Relaxed surfaces of Ge2MoO6 (C2/c)

Miller indices refer to the conventional cell with roughly a = 10.1 Å, b = 9.2 Å, c = 5.7 Å, beta = 109.6°. A slab's termination, or an adsorbate's site, needn't be the most stable one. Unless it was free, the lattice is the bulk crystal's, which may come from another functional.

A (110) slab (8 Ge, 4 Mo and 24 O atoms, net moment 4 μB), relaxed in r2SCAN+U:
36
Lattice="5.6485 0 0 1.6715 6.4934 0 0 0 26.1556" pbc="T T F"
Ge 0.465 1.511 6.949
O 1.873 0.485 7.478
O 3.884 3.719 7.535
O 4.817 0.479 7.708
Ge 3.28 0.425 8.474
O 6.07 2.829 8.889
Mo 4.201 3.74 9.169
O 3.152 1.906 9.539
O 4.936 5.502 9.507
O 2.486 4.309 10.15
Mo 1.422 2.471 10.385
O 0.92 0.645 10.549
O 5.206 3.287 11.118
Ge 2.442 5.623 11.362
O 1.936 2.7 12.188
O 6.59 5.6 12.232
Ge 5.253 4.498 12.377
O 3.755 5.373 12.47
O 3.557 1.122 13.706
Ge 2.06 1.999 13.8
O 0.721 0.897 13.943
O 5.38 3.795 13.988
Ge 4.871 0.872 14.815
O 2.106 3.207 15.062
O 6.393 5.85 15.628
Mo 5.888 4.024 15.792
O 4.826 2.184 16.026
O 4.158 4.591 16.63
O 2.377 0.994 16.677
Mo 3.111 2.755 17.006
O 1.238 3.667 17.289
Ge 4.028 6.066 17.705
O 2.484 6.012 18.458
O 3.436 2.795 18.638
O 5.426 6.001 18.71
Ge 6.844 4.978 19.227

A (110) slab with H added as an adsorbate (8 Ge, 1 H, 4 Mo and 24 O atoms, net moment 3 μB), relaxed in r2SCAN+U with the first 12 atoms held:
37
Lattice="5.6485 0 0 1.6715 6.4934 0 0 0 26.1556" pbc="T T F"
Ge 0.462 1.49 5.704
O 1.933 0.526 6.188
O 3.886 3.716 6.278
O 4.866 0.439 6.533
Ge 3.297 0.421 7.236
O 6.071 2.82 7.625
Mo 4.196 3.732 7.914
O 3.146 1.904 8.297
O 4.909 5.5 8.272
O 2.491 4.304 8.89
Mo 1.414 2.47 9.126
O 0.93 0.649 9.338
O 5.216 3.283 9.849
Ge 2.453 5.605 10.124
O 1.951 2.738 10.943
O 6.61 5.559 11.009
Ge 5.263 4.447 11.166
O 3.787 5.372 11.204
O 3.603 1.133 12.437
Ge 2.107 2.008 12.517
O 0.824 0.851 12.75
O 5.331 3.677 12.722
Ge 4.927 0.921 13.525
O 2.174 3.102 13.891
O 6.354 5.908 14.365
Mo 6.053 4.043 14.525
O 4.948 2.157 14.823
O 4.2 4.582 15.499
O 2.195 0.959 15.74
H 1.242 1.142 15.82
Mo 3.248 2.842 15.848
O 1.461 3.709 16.21
Ge 4.168 5.906 16.709
O 3.678 2.587 17.436
O 5.735 6.02 17.373
O 2.746 5.821 17.645
Ge 1.288 4.729 18.005

A (110) slab with H added as an adsorbate (8 Ge, 1 H, 4 Mo and 24 O atoms, net moment 5 μB), relaxed in r2SCAN+U with the first 12 atoms held:
37
Lattice="5.6485 0 0 1.6715 6.4934 0 0 0 26.1556" pbc="T T F"
Ge 0.462 1.49 5.704
O 1.933 0.526 6.188
O 3.886 3.716 6.278
O 4.866 0.439 6.533
Ge 3.297 0.421 7.236
O 6.071 2.82 7.625
Mo 4.196 3.732 7.914
O 3.146 1.904 8.297
O 4.909 5.5 8.272
O 2.491 4.304 8.89
Mo 1.414 2.47 9.126
O 0.93 0.649 9.338
O 5.219 3.285 9.852
Ge 2.438 5.608 10.114
O 1.972 2.685 10.955
O 6.586 5.578 10.971
Ge 5.248 4.468 11.154
O 3.759 5.369 11.201
O 3.545 1.001 12.518
Ge 2.072 1.907 12.511
O 0.74 0.811 12.702
O 5.334 3.721 12.712
Ge 4.898 0.818 13.579
O 2.106 3.008 13.903
O 6.49 5.792 14.43
Mo 6.073 3.939 14.519
O 4.898 2.145 14.781
O 2.613 0.856 15.696
O 4.364 4.431 15.654
Mo 3.198 2.66 15.854
O 1.667 3.59 16.271
Ge 4.339 5.885 16.704
O 3.975 2.393 17.534
O 2.895 5.864 17.642
O 5.839 6.005 17.586
H 4.125 1.453 17.779
Ge 1.502 4.805 18.148

A (110) slab with H added as an adsorbate (8 Ge, 1 H, 4 Mo and 24 O atoms, net moment 3 μB), relaxed in r2SCAN+U with the first 12 atoms held:
37
Lattice="5.6485 0 0 1.6715 6.4934 0 0 0 26.1556" pbc="T T F"
Ge 0.462 1.49 5.704
O 1.933 0.526 6.188
O 3.886 3.716 6.278
O 4.866 0.439 6.533
Ge 3.297 0.421 7.236
O 6.071 2.82 7.625
Mo 4.196 3.732 7.914
O 3.146 1.904 8.297
O 4.909 5.5 8.272
O 2.491 4.304 8.89
Mo 1.414 2.47 9.126
O 0.93 0.649 9.338
O 5.193 3.269 9.859
Ge 2.41 5.613 10.103
O 1.965 2.701 10.934
O 6.547 5.589 10.943
Ge 5.207 4.5 11.095
O 3.703 5.346 11.221
O 3.494 0.957 12.497
Ge 2.059 1.93 12.529
O 0.618 0.97 12.554
O 5.306 3.864 12.736
Ge 4.865 0.742 13.563
O 2.126 3.114 13.826
O 6.623 5.78 14.427
Mo 5.844 3.922 14.487
O 4.752 2.086 14.748
O 2.224 0.905 15.364
O 4.103 4.483 15.48
Mo 3.079 2.674 15.693
O 1.232 3.629 16.132
Ge 3.843 5.995 16.356
O 3.399 2.433 17.341
O 2.494 5.833 17.42
O 5.373 5.991 17.371
H 4.054 0.4 17.472
Ge 1.247 4.564 17.84

A (110) slab with H added as an adsorbate (8 Ge, 1 H, 4 Mo and 24 O atoms, net moment 3 μB), relaxed in r2SCAN+U with the first 12 atoms held:
37
Lattice="5.6485 0 0 1.6715 6.4934 0 0 0 26.1556" pbc="T T F"
Ge 0.462 1.49 5.704
O 1.933 0.526 6.188
O 3.886 3.716 6.278
O 4.866 0.439 6.533
Ge 3.297 0.421 7.236
O 6.071 2.82 7.625
Mo 4.196 3.732 7.914
O 3.146 1.904 8.297
O 4.909 5.5 8.272
O 2.491 4.304 8.89
Mo 1.414 2.47 9.126
O 0.93 0.649 9.338
O 5.209 3.28 9.847
Ge 2.452 5.608 10.119
O 1.952 2.72 10.934
O 6.616 5.558 11.018
Ge 5.258 4.469 11.129
O 3.786 5.388 11.199
O 3.605 1.125 12.494
Ge 2.128 2.039 12.545
O 0.806 0.915 12.737
O 5.269 3.704 12.714
Ge 4.948 0.981 13.586
O 2.176 3.269 13.79
Mo 5.985 4.165 14.421
O 6.449 6.01 14.524
O 4.923 2.299 14.781
O 4.094 4.791 15.221
O 2.415 1.185 15.533
Mo 3.233 2.965 15.731
O 1.375 3.836 16.108
Ge 4.204 6.158 16.328
H 0.413 0.365 16.957
O 2.633 6.12 17.267
O 3.664 3.032 17.354
O 5.521 5.925 17.425
Ge 6.785 4.656 17.829

A (110) slab with H added as an adsorbate (8 Ge, 1 H, 4 Mo and 24 O atoms, net moment 5 μB), relaxed in r2SCAN+U with the first 12 atoms held:
37
Lattice="5.6485 0 0 1.6715 6.4934 0 0 0 26.1556" pbc="T T F"
Ge 0.462 1.49 5.704
O 1.933 0.526 6.188
O 3.886 3.716 6.278
O 4.866 0.439 6.533
Ge 3.297 0.421 7.236
O 6.071 2.82 7.625
Mo 4.196 3.732 7.914
O 3.146 1.904 8.297
O 4.909 5.5 8.272
O 2.491 4.304 8.89
Mo 1.414 2.47 9.126
O 0.93 0.649 9.338
O 5.217 3.287 9.841
Ge 2.45 5.607 10.118
O 1.962 2.721 10.944
O 6.606 5.567 10.999
Ge 5.257 4.461 11.143
O 3.779 5.38 11.202
O 3.602 1.115 12.465
Ge 2.113 2.004 12.531
O 0.805 0.87 12.735
O 5.318 3.695 12.699
Ge 4.93 0.901 13.551
O 2.174 3.152 13.868
O 6.408 5.883 14.395
Mo 6.033 4.017 14.489
O 4.913 2.172 14.813
O 4.16 4.604 15.347
O 2.419 1.021 15.576
Mo 3.235 2.802 15.808
O 1.369 3.66 16.233
Ge 4.237 6.011 16.403
H 0.452 0.226 17.053
O 2.669 5.971 17.342
O 3.679 2.808 17.426
O 5.578 5.811 17.474
Ge 6.808 4.519 17.924

A (110) slab with H added as an adsorbate (8 Ge, 1 H, 4 Mo and 24 O atoms, net moment 5 μB), relaxed in r2SCAN+U with the first 12 atoms held:
37
Lattice="5.6485 0 0 1.6715 6.4934 0 0 0 26.1556" pbc="T T F"
Ge 0.462 1.49 5.704
O 1.933 0.526 6.188
O 3.886 3.716 6.278
O 4.866 0.439 6.533
Ge 3.297 0.421 7.236
O 6.071 2.82 7.625
Mo 4.196 3.732 7.914
O 3.146 1.904 8.297
O 4.909 5.5 8.272
O 2.491 4.304 8.89
Mo 1.414 2.47 9.126
O 0.93 0.649 9.338
O 5.217 3.286 9.845
Ge 2.449 5.607 10.117
O 1.966 2.723 10.944
O 6.606 5.563 10.998
Ge 5.256 4.46 11.149
O 3.778 5.377 11.199
O 3.601 1.087 12.447
Ge 2.115 1.978 12.516
O 0.795 0.859 12.693
O 5.31 3.712 12.713
Ge 4.932 0.861 13.527
O 2.178 3.116 13.863
O 6.434 5.839 14.364
Mo 6.05 3.984 14.502
O 4.91 2.145 14.78
O 2.363 0.954 15.473
O 4.205 4.519 15.48
Mo 3.236 2.724 15.789
O 1.451 3.675 16.227
Ge 4.011 6.006 16.412
O 3.655 2.451 17.4
O 5.547 5.977 17.405
H 4.231 0.379 17.529
O 2.671 5.842 17.492
Ge 1.429 4.565 17.923

A (110) slab (8 Ge, 4 Mo and 24 O atoms, net moment 4 μB), relaxed in r2SCAN+U with the first 12 atoms held:
36
Lattice="5.6485 0 0 1.6715 6.4934 0 0 0 26.1556" pbc="T T F"
Ge 0.462 1.49 5.704
O 1.933 0.526 6.188
O 3.886 3.716 6.278
O 4.866 0.439 6.533
Ge 3.297 0.421 7.236
O 6.071 2.82 7.625
Mo 4.196 3.732 7.914
O 3.146 1.904 8.297
O 4.909 5.5 8.272
O 2.491 4.304 8.89
Mo 1.414 2.47 9.126
O 0.93 0.649 9.338
O 5.204 3.287 9.847
Ge 2.447 5.61 10.115
O 1.921 2.733 10.936
O 6.582 5.6 10.962
Ge 5.256 4.483 11.122
O 3.751 5.346 11.229
O 3.562 1.151 12.428
Ge 2.056 2.011 12.535
O 0.73 0.895 12.695
O 5.392 3.762 12.721
Ge 4.866 0.887 13.543
O 2.109 3.208 13.809
O 6.381 5.847 14.318
Mo 5.899 4.025 14.531
O 4.823 2.191 14.769
O 2.404 0.996 15.387
O 4.167 4.592 15.361
Mo 3.116 2.764 15.743
O 1.242 3.675 16.032
Ge 4.017 6.075 16.422
O 2.448 6.056 17.126
O 3.427 2.782 17.379
O 5.381 5.97 17.471
Ge 6.852 5.01 17.958
